Relaxed structures: P4/mmm K2PtCl4(111) on I41/amd ThSiO4(110)

2 cells of K2PtCl4(111) on 4 of ThSiO4(110), with [1-10] along [1-10]; the film is strained by +2.2% and −0.8% in the plane and −0.5% along its normal. The learned potential PET-MAD placed the film on the substrate, for up to three pairs of terminations. DFT then relaxed up to 6 Å on each side of the interface, with the rest of the substrate held and the rest of the film rigid, and the same atoms of each slab alone.

The interface (48 Cl, 24 K, 128 O, 12 Pt, 32 Si and 32 Th atoms), relaxed in r2SCAN+rVV10:
276
Lattice="-8.5313 5.3604 0 -6.7361 -10.7208 0 0 0 53.76" pbc="T T F"
O -8.107 -9.453 7.396
O -7.941 -6.628 7.387
O -10.689 -4.093 7.396
O -4.739 -4.093 7.396
O -10.523 -1.268 7.387
O -4.573 -1.268 7.387
O -7.321 1.268 7.396
O -7.155 4.093 7.387
Si -8.027 -8.038 8.2
Si -10.609 -2.678 8.2
Si -4.659 -2.678 8.2
Si -7.241 2.683 8.2
Th -12.291 -5.362 8.356
Th -6.341 -5.362 8.356
Th -8.923 -0.001 8.356
Th -2.973 -0.001 8.356
O -9.393 -8.332 9.139
O -6.663 -7.737 9.143
O -11.975 -2.971 9.139
O -6.025 -2.971 9.139
O -9.244 -2.376 9.143
O -3.295 -2.376 9.143
O -8.607 2.389 9.139
O -5.876 2.984 9.143
O -10.656 -5.738 9.929
O -4.707 -5.738 9.929
O -13.933 -4.978 9.922
O -7.983 -4.978 9.922
O -7.288 -0.378 9.929
O -1.339 -0.378 9.929
O -10.565 0.383 9.922
O -4.615 0.383 9.922
Si -6.736 -10.719 10.801
Th -11 -8.038 10.796
Th -5.05 -8.038 10.796
Si -9.318 -5.358 10.801
Si -3.368 -5.358 10.801
Th -7.632 -2.678 10.796
Th -1.682 -2.678 10.796
Si -5.949 0.002 10.801
O -6.925 -9.367 11.691
O -9.126 -6.707 11.694
O -9.506 -4.007 11.691
O -3.557 -4.007 11.691
O -11.708 -1.347 11.694
O -5.758 -1.347 11.694
O -6.138 1.354 11.691
O -8.34 4.014 11.694
O -12.102 -6.717 12.417
O -6.153 -6.717 12.417
O -12.484 -4.002 12.42
O -6.535 -4.002 12.42
O -8.734 -1.357 12.417
O -2.785 -1.357 12.417
O -9.116 1.359 12.42
O -3.167 1.359 12.42
Th -8.027 -8.041 13.302
Si -12.293 -5.36 13.302
Si -6.343 -5.36 13.302
Th -10.609 -2.68 13.302
Th -4.659 -2.68 13.302
Si -8.925 0 13.302
Si -2.975 0 13.302
Th -7.24 2.68 13.302
O -13.603 -5.77 14.193
O -7.653 -5.77 14.193
O -10.982 -4.95 14.193
O -5.033 -4.951 14.193
O -10.235 -0.41 14.193
O -4.285 -0.41 14.193
O -7.614 0.41 14.193
O -1.665 0.41 14.193
O -6.362 -8.451 14.929
O -9.692 -7.631 14.929
O -8.944 -3.09 14.929
O -2.994 -3.09 14.929
O -12.273 -2.27 14.929
O -6.324 -2.27 14.929
O -5.576 2.27 14.929
O -8.905 3.09 14.929
Si -5.052 -8.041 15.821
Th -9.318 -5.36 15.821
Th -3.368 -5.36 15.821
Si -7.634 -2.68 15.821
Si -1.684 -2.68 15.821
Th -5.95 0 15.821
Th 0 0 15.821
Si -4.266 2.68 15.821
O -11.201 -6.682 16.712
O -5.251 -6.682 16.712
O -13.384 -4.039 16.712
O -7.434 -4.039 16.712
O -7.833 -1.322 16.712
O -1.883 -1.322 16.712
O -10.016 1.322 16.712
O -4.066 1.322 16.712
O -7.828 -9.399 17.448
O -8.226 -6.682 17.448
O -10.409 -4.039 17.448
O -4.46 -4.039 17.448
O -10.808 -1.322 17.448
O -4.858 -1.322 17.448
O -7.041 1.322 17.448
O -7.44 4.038 17.448
Si -8.027 -8.041 18.34
Th -12.293 -5.36 18.34
Th -6.343 -5.36 18.34
Si -10.609 -2.68 18.34
Si -4.659 -2.68 18.34
Th -8.925 0 18.34
Th -2.975 0 18.34
Si -7.24 2.68 18.34
O -9.337 -8.451 19.231
O -6.717 -7.631 19.231
O -11.919 -3.09 19.231
O -5.969 -3.09 19.231
O -9.298 -2.27 19.231
O -3.349 -2.27 19.231
O -8.551 2.27 19.231
O -5.93 3.09 19.231
O -10.628 -5.77 19.967
O -4.678 -5.77 19.967
O -13.957 -4.95 19.967
O -8.008 -4.95 19.967
O -7.26 -0.41 19.967
O -1.31 -0.41 19.967
O -10.589 0.41 19.967
O -4.639 0.41 19.967
Th -5.052 -8.041 20.859
Si -9.318 -5.36 20.859
Si -3.368 -5.36 20.859
Th -7.634 -2.68 20.859
Th -1.684 -2.68 20.859
Si -5.95 0 20.859
Si 0 0 20.859
Th -4.266 2.68 20.859
O -9.516 -4.002 21.741
O -11.704 -1.362 21.73
O -5.753 -1.358 21.748
O -6.142 1.355 21.747
O -8.337 3.997 21.741
O -6.924 -9.364 21.753
O -9.121 -6.718 21.754
O -3.56 -4.009 21.762
O -12.096 -6.729 22.487
O -6.133 -6.714 22.54
O -12.495 -4.018 22.457
O -6.539 -4.013 22.487
O -8.721 -1.355 22.487
O -2.784 -1.351 22.508
O -3.167 1.344 22.517
O -9.1 1.353 22.493
Th -10.63 -2.664 23.339
Th -8.012 -8.055 23.391
Si -12.315 -5.367 23.35
Si -6.363 -5.348 23.414
Th -4.665 -2.663 23.374
Si -8.907 -0.004 23.383
Si -2.963 -0.004 23.426
Th -7.24 2.661 23.381
O -13.65 -5.755 24.212
O -10.245 -0.378 24.247
O -7.707 -5.734 24.283
O -11.012 -4.973 24.26
O -5.046 -4.918 24.312
O -4.31 -0.406 24.303
O -7.587 0.374 24.28
O -1.621 0.387 24.296
O -12.271 -2.187 24.887
O -9.677 -7.773 24.979
O -9.076 -3.08 24.977
O -2.977 -2.934 25.012
O -6.398 -2.374 24.975
O -5.644 2.255 25.04
O -8.806 3.065 25.052
O -6.445 -8.265 25.161
Th -9.437 -5.409 25.844
Th -3.317 -5.246 25.834
Th -15.138 -5.328 25.904
Si -7.747 -2.722 25.897
Si -13.505 -2.612 25.915
Th -5.995 -0.104 25.924
Si -4.269 2.567 25.911
Si -10.161 2.739 25.967
O -13.327 -4.076 26.559
O -7.8 -1.345 26.741
O -10.962 -6.795 26.794
O -7.851 -4.074 26.832
O -4.279 1.213 26.811
O -10.167 1.315 26.752
O -4.853 -6.664 26.891
O -1.574 -1.257 26.861
Cl -5.067 -3.158 27.592
Cl -6.909 4.23 28.271
Cl -6.09 -0.308 29.045
K -8.135 -2.785 29.208
Cl -10.52 -5.213 29.259
K -4.56 2.446 29.27
Cl -6.407 -9.098 29.392
K -5.107 -5.941 29.371
Pt -12.764 -4.594 29.378
Pt -4.458 -1.927 29.428
K -1.15 -1.15 29.517
Cl -2.943 -3.608 29.838
Cl -11.988 -2.829 30.631
Cl -7.496 -5.555 31.132
Cl -3.749 -0.579 31.163
Cl -8.024 2.222 31.174
Cl -8.254 -2.678 32.445
K -6.017 -8.249 32.493
K -10.289 -5.134 32.463
Cl -5.056 2.76 32.453
Cl -4.557 -5.452 32.613
Pt -6.41 -4.082 32.556
Cl -0.594 -0.411 32.62
K -6.529 -0.046 32.558
Pt -7.109 3.828 32.559
K -2.431 -2.937 32.701
Cl -12.975 -5.314 34.01
Cl -5.342 -2.633 34.01
Cl -8.637 -7.837 34.211
Cl -9.534 0.204 34.211
K -7.22 -10.333 35.67
K -11.481 -7.652 35.667
Cl -5.687 -7.528 35.653
Pt -7.665 -6.313 35.665
Cl -9.643 -5.097 35.682
K -3.848 -4.972 35.667
Cl -2.009 -2.417 35.682
K -8.117 -2.293 35.67
Cl -6.584 0.512 35.653
Pt -8.562 1.727 35.665
Cl -6.698 -4.792 37.123
Cl -7.596 3.248 37.123
Cl -10.891 -1.955 37.324
Cl -3.257 0.725 37.324
Cl -7.043 -9.687 38.766
Pt -9.021 -8.472 38.778
Cl -10.999 -7.256 38.795
K -5.204 -7.13 38.78
Cl -3.366 -4.576 38.795
K -9.474 -4.451 38.783
K -1.84 -1.771 38.783
Cl -7.941 -1.647 38.766
Pt -9.919 -0.432 38.778
K -6.102 0.91 38.78
Cl -8.055 -6.951 40.236
Cl -8.952 1.09 40.236
Cl -12.247 -4.114 40.437
Cl -4.614 -1.434 40.437
K -6.544 -9.313 41.9
Cl -4.712 -6.715 41.887
K -10.858 -6.598 41.902
K -3.224 -3.918 41.902
Cl -9.318 -3.821 41.876
Pt -11.274 -2.578 41.872
K -7.442 -1.272 41.9
Cl -1.684 -1.14 41.876
Pt -3.64 0.102 41.872
Cl -5.609 1.325 41.887
Cl -10.306 -1.039 43.312
Cl -2.672 1.641 43.312
Cl -6.031 -3.701 43.67
Cl -6.928 4.34 43.67
Cl -6.097 -8.918 45.04
K -4.471 -6.205 44.976
Cl -10.699 -6.021 45.035
Pt -12.653 -4.773 45.017
K -8.965 -3.383 44.972
Cl -3.065 -3.341 45.035
Pt -5.019 -2.093 45.017
Cl -6.994 -0.877 45.04
K -1.331 -0.703 44.972
K -5.369 1.835 44.976
Cl -11.679 -3.219 46.426
Cl -4.045 -0.538 46.426

The strained slab of P4/mmm K2PtCl4(111) alone (48 Cl, 24 K and 12 Pt atoms), relaxed in r2SCAN+rVV10:
84
Lattice="-8.5313 5.3604 0 -6.7361 -10.7208 0 0 0 32" pbc="T T F"
Cl -13.568 -6.232 6.809
Cl -5.934 -3.551 6.809
Cl -6.012 -8.794 8.204
Cl -10.622 -5.901 8.203
K -4.614 -5.922 8.243
Pt -12.594 -4.685 8.215
K -8.641 -3.392 8.248
Cl -2.988 -3.219 8.201
Pt -4.96 -2.005 8.216
Cl -6.911 -0.755 8.206
K -1.007 -0.71 8.248
K -5.512 2.118 8.244
Cl -11.586 -3.085 9.57
Cl -3.954 -0.404 9.571
Cl -7.303 -5.735 9.923
Cl -8.203 2.307 9.923
K -5.849 -8.224 11.311
K -10.178 -5.505 11.312
Cl -4.369 -5.422 11.341
K -2.546 -2.822 11.31
K -6.751 -0.183 11.312
Cl -5.268 2.617 11.342
Pt -6.333 -4.197 11.354
Cl -8.291 -2.96 11.352
Cl -0.657 -0.278 11.352
Pt -7.231 3.844 11.355
Cl -12.995 -5.342 12.784
Cl -5.362 -2.662 12.784
Cl -8.657 -7.865 12.986
Cl -9.555 0.176 12.986
K -7.24 -10.361 14.444
K -11.501 -7.68 14.442
Cl -5.707 -7.557 14.427
Pt -7.685 -6.342 14.439
K -3.868 -5 14.442
K -8.137 -2.321 14.444
Cl -6.604 0.484 14.427
Pt -8.582 1.699 14.439
Cl -9.663 -5.125 14.457
Cl -2.029 -2.445 14.457
Cl -6.718 -4.82 15.898
Cl -7.616 3.22 15.898
Cl -10.911 -1.983 16.099
Cl -3.277 0.697 16.099
Cl -7.063 -9.715 17.54
Cl -7.961 -1.675 17.54
Pt -9.041 -8.5 17.552
Cl -11.02 -7.284 17.57
K -5.224 -7.159 17.555
Cl -3.386 -4.604 17.57
K -9.494 -4.48 17.557
K -1.86 -1.799 17.557
Pt -9.939 -0.46 17.552
K -6.122 0.882 17.555
Cl -8.075 -6.979 19.011
Cl -8.972 1.061 19.011
Cl -12.268 -4.142 19.212
Cl -4.634 -1.462 19.212
Pt -11.294 -2.606 20.647
Pt -3.66 0.074 20.647
K -6.564 -9.341 20.674
Cl -4.732 -6.744 20.661
K -10.878 -6.626 20.677
K -3.244 -3.946 20.677
Cl -9.338 -3.849 20.65
K -7.462 -1.3 20.674
Cl -1.704 -1.169 20.65
Cl -5.629 1.297 20.661
Cl -10.326 -1.067 22.087
Cl -2.692 1.613 22.087
Cl -6.051 -3.729 22.445
Cl -6.948 4.311 22.445
K -8.985 -3.412 23.747
K -1.352 -0.731 23.747
Cl -6.117 -8.946 23.815
K -4.491 -6.234 23.75
Cl -10.719 -6.049 23.809
Pt -12.673 -4.801 23.791
Cl -3.085 -3.369 23.809
Pt -5.04 -2.121 23.791
Cl -7.014 -0.906 23.815
K -5.389 1.807 23.75
Cl -11.699 -3.247 25.2
Cl -4.065 -0.567 25.2
